Relaxed crystal structures

Ca2Ni7AlP3 (I-4m2), relaxed in r2SCAN:
{"group": "I-4m2", "cell": {"a": 3.869, "c": 23.784}, "sites": [["Ca", "4e", 0, 0, 0.3395], ["Ni", "2a", 0, 0, 0], ["Ni", "4e", 0, 0, 0.2082], ["Ni", "4f", 0, 0.5, 0.0639], ["Ni", "4f", 0, 0.5, 0.5645], ["Al", "2b", 0, 0, 0.5], ["P", "2c", 0, 0.5, 0.25], ["P", "4e", 0, 0, 0.1141]]}

Ni7SnP2 (I4/mmm), relaxed in r2SCAN:
{"group": "I4/mmm", "cell": {"a": 3.676, "c": 17.788}, "sites": [["Ni", "2a", 0, 0, 0], ["Ni", "4d", 0, 0.5, 0.25], ["Ni", "8g", 0, 0.5, 0.1062], ["Sn", "2b", 0, 0, 0.5], ["P", "4e", 0, 0, 0.175]]}

KNi4Sb2 (R-3m), relaxed in r2SCAN:
{"group": "R-3m", "cell": {"a": 4.055, "c": 28.075}, "sites": [["K", "3a", 0, 0, 0], ["Ni", "6c", 0, 0, 0.1502], ["Ni", "6c", 0, 0, 0.4583], ["Sb", "6c", 0, 0, 0.2407]]}

KBaNi4P4 (Cmmm), relaxed in r2SCAN:
{"group": "Cmmm", "cell": {"a": 5.479, "b": 12.164, "c": 5.484}, "sites": [["K", "2a", 0, 0, 0], ["Ba", "2c", 0.5, 0, 0.5], ["Ni", "8m", 0.25, 0.25, 0.2485], ["P", "4i", 0, 0.3401, 0], ["P", "4j", 0, 0.1628, 0.5]]}

KBaNi4P4 (P4/mmm), relaxed in r2SCAN:
{"group": "P4/mmm", "cell": {"a": 3.879, "c": 12.221}, "sites": [["Ba", "1a", 0, 0, 0], ["K", "1d", 0.5, 0.5, 0.5], ["Ni", "4i", 0, 0.5, 0.2481], ["P", "2h", 0.5, 0.5, 0.1589], ["P", "2g", 0, 0, 0.3352]]}
